Relaxed crystal structures

Ca2CuIn (I4/mmm), relaxed in r2SCAN:
{"group": "I4/mmm", "cell": {"a": 7.433, "c": 7.374}, "sites": [["Ca", "8h", 0.2409, 0.2409, 0], ["Cu", "4d", 0, 0.5, 0.25], ["In", "4e", 0, 0, 0.2791]]}

Ca2CuIn (Pmmn), relaxed in r2SCAN:
{"group": "Pmmn", "origin": 2, "cell": {"a": 4.239, "b": 4.712, "c": 10.938}, "sites": [["Ca", "2a", 0.25, 0.25, 0.9071], ["Ca", "2b", 0.25, 0.75, 0.615], ["Cu", "2a", 0.25, 0.25, 0.1887], ["In", "2b", 0.25, 0.75, 0.306]]}

Ca2CuIn (Pnma), relaxed in r2SCAN:
{"group": "Pnma", "cell": {"a": 8.423, "b": 4.251, "c": 12.294}, "sites": [["Ca", "4c", 0.0286, 0.75, 0.703], ["Ca", "4c", 0.3016, 0.75, 0.4493], ["Cu", "4c", 0.0614, 0.25, 0.5287], ["In", "4c", 0.3189, 0.25, 0.6599]]}

Ca2CuIn (Cmcm), relaxed in r2SCAN:
{"group": "Cmcm", "cell": {"a": 3.948, "b": 27.266, "c": 3.963}, "sites": [["Ca", "4c", 0, 0.4377, 0.25], ["Ca", "4c", 0, 0.3025, 0.25], ["Cu", "4c", 0, 0.0253, 0.25], ["In", "4c", 0, 0.1312, 0.25]]}

Ca2CuIn (I4/mcm), relaxed in r2SCAN:
{"group": "I4/mcm", "cell": {"a": 7.678, "c": 14.511}, "sites": [["Ca", "16l", 0.1802, 0.6802, 0.1313], ["Cu", "8h", 0.3874, 0.8874, 0], ["In", "4c", 0, 0, 0], ["In", "4a", 0, 0, 0.25]]}

Ca2CuIn (Amm2), relaxed in r2SCAN:
{"group": "Amm2", "cell": {"a": 4.022, "b": 3.938, "c": 26.626}, "sites": [["Ca", "2a", 0, 0, 0], ["Ca", "2b", 0.5, 0, 0.1243], ["Ca", "2b", 0.5, 0, 0.2635], ["Ca", "2b", 0.5, 0, 0.4009], ["Cu", "2b", 0.5, 0, 0.5336], ["Cu", "2a", 0, 0, 0.5852], ["In", "2a", 0, 0, 0.6931], ["In", "2a", 0, 0, 0.835]]}

Ca2CuIn (P-3m1), relaxed in r2SCAN:
{"group": "P-3m1", "cell": {"a": 5.44, "c": 74.893}, "sites": [["Cu", "3e", 0.5, 0, 0], ["Ca", "2c", 0, 0, 0.0212], ["Cu", "2d", "2/3", "1/3", 0.0274], ["Ca", "2d", "1/3", "2/3", 0.0342], ["Cu", "6i", 0.832, 0.168, 0.055], ["Ca", "2d", "1/3", "2/3", 0.0768], ["Cu", "2c", 0, 0, 0.0822], ["Ca", "2d", "2/3", "1/3", 0.089], ["Cu", "6i", 0.1648, 0.8352, 0.1106], ["Ca", "2d", "2/3", "1/3", 0.1312], ["In", "2c", 0, 0, 0.1414], ["Ca", "2d", "1/3", "2/3", 0.1543], ["In", "2d", "2/3", "1/3", 0.1735], ["Ca", "2c", 0, 0, 0.1851], ["In", "2d", "1/3", "2/3", 0.2005], ["Ca", "2d", "2/3", "1/3", 0.2176], ["In", "2c", 0, 0, 0.2291], ["Ca", "2d", "1/3", "2/3", 0.2448], ["Ca", "2c", 0, 0, 0.2725], ["In", "2d", "2/3", "1/3", 0.2661], ["Ca", "2d", "1/3", "2/3", 0.2936], ["Ca", "2d", "2/3", "1/3", 0.3168], ["In", "2c", 0, 0, 0.318], ["Ca", "2d", "1/3", "2/3", 0.3414], ["Ca", "2c", 0, 0, 0.3655], ["In", "2d", "2/3", "1/3", 0.3651], ["Ca", "2d", "1/3", "2/3", 0.3895], ["Ca", "2d", "2/3", "1/3", 0.4139], ["In", "2c", 0, 0, 0.4127], ["Ca", "2d", "1/3", "2/3", 0.4372], ["Ca", "2c", 0, 0, 0.4574], ["In", "2d", "2/3", "1/3", 0.4661], ["Ca", "2d", "1/3", "2/3", 0.4869], ["In", "1b", 0, 0, 0.5]]}

Ca2CuIn (Pmmn), relaxed in r2SCAN:
{"group": "Pmmn", "origin": 2, "cell": {"a": 4.043, "b": 3.953, "c": 131.256}, "sites": [["Ca", "2a", 0.25, 0.25, 0.0095], ["Cu", "2a", 0.75, 0.75, 0.0167], ["Cu", "2b", 0.25, 0.75, 0.027], ["Ca", "2b", 0.75, 0.25, 0.0342], ["Ca", "2b", 0.25, 0.75, 0.0533], ["Cu", "2b", 0.75, 0.25, 0.0605], ["Cu", "2a", 0.25, 0.25, 0.0708], ["Ca", "2a", 0.75, 0.75, 0.078], ["Ca", "2a", 0.25, 0.25, 0.0971], ["Cu", "2a", 0.75, 0.75, 0.1043], ["Cu", "2b", 0.25, 0.75, 0.1146], ["Ca", "2b", 0.75, 0.25, 0.1218], ["Ca", "2b", 0.25, 0.75, 0.1408], ["Cu", "2b", 0.75, 0.25, 0.1479], ["Cu", "2a", 0.25, 0.25, 0.1582], ["Ca", "2a", 0.75, 0.75, 0.1655], ["Ca", "2a", 0.25, 0.25, 0.1847], ["Cu", "2a", 0.75, 0.75, 0.1917], ["Cu", "2b", 0.25, 0.75, 0.202], ["Ca", "2b", 0.75, 0.25, 0.2099], ["In", "2b", 0.25, 0.75, 0.2238], ["In", "2b", 0.25, 0.75, 0.252], ["In", "2b", 0.25, 0.75, 0.28], ["In", "2b", 0.25, 0.75, 0.308], ["In", "2b", 0.25, 0.75, 0.3359], ["In", "2b", 0.25, 0.75, 0.364], ["In", "2b", 0.25, 0.75, 0.3917], ["In", "2b", 0.25, 0.75, 0.4201], ["In", "2b", 0.25, 0.75, 0.4476], ["In", "2b", 0.25, 0.75, 0.4765], ["Ca", "2b", 0.75, 0.25, 0.2381], ["Ca", "2b", 0.75, 0.25, 0.266], ["Ca", "2b", 0.75, 0.25, 0.294], ["Ca", "2b", 0.75, 0.25, 0.322], ["Ca", "2b", 0.75, 0.25, 0.3499], ["Ca", "2b", 0.75, 0.25, 0.3779], ["Ca", "2b", 0.75, 0.25, 0.4059], ["Ca", "2b", 0.75, 0.25, 0.4339], ["Ca", "2b", 0.75, 0.25, 0.4618], ["Ca", "2b", 0.75, 0.25, 0.4895]]}

Ca2CuIn (C2/m), relaxed in r2SCAN:
{"group": "C2/m", "cell": {"a": 15.18, "b": 3.993, "c": 8.415, "beta": 118.3}, "sites": [["Ca", "4i", 0.4489, 0.5, 0.2031], ["Ca", "4i", 0.2034, 0.5, 0.2619], ["Cu", "4i", 0.2791, 0, 0.0925], ["In", "4i", 0.3951, 0, 0.4641]]}

Ca2CuIn (P63/m), relaxed in r2SCAN:
{"group": "P6_3/m", "cell": {"a": 13.63, "c": 4.219}, "sites": [["Ca", "6h", 0.2604, 0.0111, 0.25], ["Ca", "6h", 0.5226, 0.3891, 0.25], ["Cu", "6h", 0.099, 0.1073, 0.25], ["In", "6h", 0.2739, 0.4511, 0.25]]}

Ca2CuIn (Fmmm), relaxed in r2SCAN:
{"group": "Fmmm", "cell": {"a": 7.953, "b": 7.841, "c": 53.052}, "sites": [["In", "8g", 0.2458, 0, 0], ["Ca", "16m", 0, 0.2508, 0.0354], ["Cu", "16n", 0.2508, 0, 0.0543], ["Cu", "8i", 0, 0, 0.0802], ["Cu", "8i", 0, 0, 0.5809], ["Ca", "16j", 0.25, 0.25, 0.0996], ["In", "8i", 0, 0, 0.1331], ["In", "8i", 0, 0, 0.6366], ["Ca", "16j", 0.25, 0.25, 0.1695], ["In", "8i", 0, 0, 0.2138], ["Ca", "8i", 0, 0, 0.7104], ["Ca", "8f", 0.25, 0.25, 0.25]]}

Ca2CuIn (Amm2), relaxed in r2SCAN:
{"group": "Amm2", "cell": {"a": 5.189, "b": 111.103, "c": 7.304}, "sites": [["Cu", "4c", 0.2429, 0, 0], ["Ca", "2a", 0, 0, 0.6514], ["Ca", "2b", 0.5, 0, 0.387], ["Cu", "4d", 0, 0.0112, 0.249], ["Cu", "4e", 0.5, 0.0115, 0.7489], ["Cu", "8f", 0.2442, 0.0231, 0.5088], ["Ca", "4e", 0.5, 0.0219, 0.1019], ["Cu", "4d", 0, 0.0243, 0.8389], ["Cu", "4d", 0, 0.0335, 0.2601], ["Cu", "4e", 0.5, 0.0342, 0.7386], ["Cu", "8f", 0.2416, 0.0421, -0.0076], ["In", "4e", 0.5, 0.0447, 0.3613], ["Ca", "4d", 0, 0.0483, 0.6342], ["In", "4d", 0, 0.0585, 0.2016], ["Ca", "4e", 0.5, 0.0649, 0.9073], ["Ca", "4e", 0.5, 0.0741, 0.4192], ["In", "4d", 0, 0.0807, 0.6759], ["Ca", "4d", 0, 0.0868, 0.1193], ["Ca", "4e", 0.5, 0.0976, 0.781], ["In", "4e", 0.5, 0.1024, 0.226], ["Ca", "4d", 0, 0.1097, 0.4908], ["Ca", "4d", 0, 0.1194, -0.0104], ["In", "4e", 0.5, 0.1266, 0.7282], ["Ca", "4e", 0.5, 0.1312, 0.2848], ["Ca", "4d", 0, 0.1429, 0.6241], ["In", "4d", 0, 0.1475, 0.181], ["Ca", "4e", 0.5, 0.155, 0.9182], ["Ca", "4e", 0.5, 0.1643, 0.4178], ["In", "4d", 0, 0.1718, 0.6798], ["Ca", "4d", 0, 0.1764, 0.1244], ["Ca", "4e", 0.5, 0.1881, 0.7835], ["In", "4e", 0.5, 0.1926, 0.2284], ["Ca", "4d", 0, 0.2002, 0.4903], ["Ca", "4d", 0, 0.2094, -0.0098], ["In", "4e", 0.5, 0.217, 0.7281], ["Ca", "4e", 0.5, 0.2215, 0.2833], ["Ca", "4d", 0, 0.2333, 0.6244], ["In", "4d", 0, 0.2378, 0.1795], ["Ca", "4e", 0.5, 0.2454, 0.9175]]}

Ca2CuIn (P21/m), relaxed in r2SCAN:
{"group": "P2_1/m", "cell": {"a": 7.221, "b": 5.259, "c": 56.233, "beta": 90.66}, "sites": [["Ca", "2e", 0.1742, 0.25, 0.0117], ["In", "2e", 0.7265, 0.25, 0.0202], ["Ca", "2e", 0.4675, 0.75, 0.0357], ["Ca", "2e", 0.969, 0.75, 0.0532], ["In", "2e", 0.2307, 0.25, 0.0688], ["Ca", "2e", 0.68, 0.25, 0.0772], ["Ca", "2e", 0.3358, 0.75, 0.1006], ["In", "2e", 0.7852, 0.75, 0.109], ["Ca", "2e", 0.0466, 0.25, 0.1246], ["Ca", "2e", 0.5481, 0.25, 0.1421], ["In", "2e", 0.2894, 0.75, 0.1577], ["Ca", "2e", 0.8417, 0.75, 0.1661], ["Ca", "2e", 0.1904, 0.25, 0.1896], ["In", "2e", 0.742, 0.25, 0.1978], ["Ca", "2e", 0.4845, 0.75, 0.2136], ["Ca", "2e", 0.9862, 0.75, 0.2309], ["In", "2e", 0.2473, 0.25, 0.2468], ["Ca", "2e", 0.6971, 0.25, 0.2547], ["Ca", "2e", 0.3493, 0.75, 0.2787], ["In", "2e", 0.8012, 0.75, 0.2863], ["Ca", "2e", 0.0591, 0.25, 0.3028], ["Ca", "2e", 0.5643, 0.25, 0.3185], ["In", "2e", 0.3129, 0.75, 0.3365], ["Ca", "2e", 0.8581, 0.75, 0.3437], ["Ca", "2e", 0.2165, 0.25, 0.3672], ["In", "2e", 0.7538, 0.25, 0.3723], ["Ca", "2e", 0.5055, 0.75, 0.394], ["Ca", "2e", 0.0226, 0.75, 0.4078], ["In", "2e", 0.256, 0.25, 0.4266], ["Ca", "2e", 0.7344, 0.25, 0.4271], ["Cu", "4f", 0.4803, -0.0128, 0.4562], ["Cu", "4f", 0.0116, 0.0001, 0.4564], ["Cu", "2e", 0.2505, 0.25, 0.4792], ["Cu", "2e", 0.2462, 0.75, 0.4787], ["Cu", "2e", 0.7463, 0.25, 0.4775], ["Cu", "2e", 0.7501, 0.75, 0.4743], ["Cu", "2c", 0, 0, 0.5], ["Cu", "2d", 0.5, 0, 0.5]]}

Ca2CuIn (Cm), relaxed in r2SCAN:
{"group": "Cm", "cell": {"a": 7.979, "b": 7.827, "c": 26.521, "beta": 89.85}, "sites": [["In", "2a", 0, 0, 0], ["Ca", "2a", 0.502, 0, -0.0005], ["Ca", "4b", 0.2528, 0.2503, 0.0807], ["Cu", "2a", 0.0023, 0, 0.1154], ["Cu", "2a", 0.5051, 0, 0.1185], ["Cu", "2a", 0.2512, 0, 0.1683], ["Cu", "2a", 0.7569, 0, 0.1701], ["Ca", "4b", 0.0049, 0.2485, 0.2077], ["In", "2a", 0.2599, 0, 0.2764], ["In", "2a", 0.7509, 0, 0.2812], ["Ca", "4b", 0.0041, 0.2483, 0.3476], ["In", "2a", 0.2543, 0, 0.4288], ["Ca", "2a", 0.7511, 0, 0.4289], ["Ca", "4b", 0.0021, 0.2494, 0.5108], ["In", "2a", 0.2528, 0, 0.5802], ["In", "2a", 0.7504, 0, 0.5747], ["Ca", "4b", 0.001, 0.2481, 0.6496], ["In", "2a", 0.2568, 0, 0.721], ["In", "2a", 0.7434, 0, 0.723], ["Ca", "4b", -0.0001, 0.2477, 0.7911], ["Cu", "2a", 0.2474, 0, 0.8298], ["Cu", "2a", 0.7531, 0, 0.8304], ["Cu", "2a", 0.0005, 0, 0.8835], ["Cu", "2a", 0.4997, 0, 0.8801], ["Ca", "4b", 0.2505, 0.2497, 0.9183]]}

Ca2CuIn (P21/m), relaxed in r2SCAN:
{"group": "P2_1/m", "cell": {"a": 7.32, "b": 5.505, "c": 15.835, "beta": 92.34}, "sites": [["Ca", "2e", 0.0066, 0.25, 0.3257], ["Ca", "2e", 0.0267, 0.25, 0.9323], ["Ca", "2e", 0.1876, 0.25, 0.5451], ["Ca", "2e", 0.5095, 0.25, 0.3759], ["Ca", "2e", 0.6618, 0.25, 0.1422], ["Ca", "2e", 0.688, 0.25, 0.7682], ["Cu", "2e", 0.412, 0.25, 0.9059], ["Cu", "4f", 0.3471, 0.5024, 0.0333], ["In", "2e", 0.158, 0.25, 0.1417], ["In", "2e", 0.2395, 0.25, 0.7469], ["In", "2e", 0.7393, 0.25, 0.5642]]}
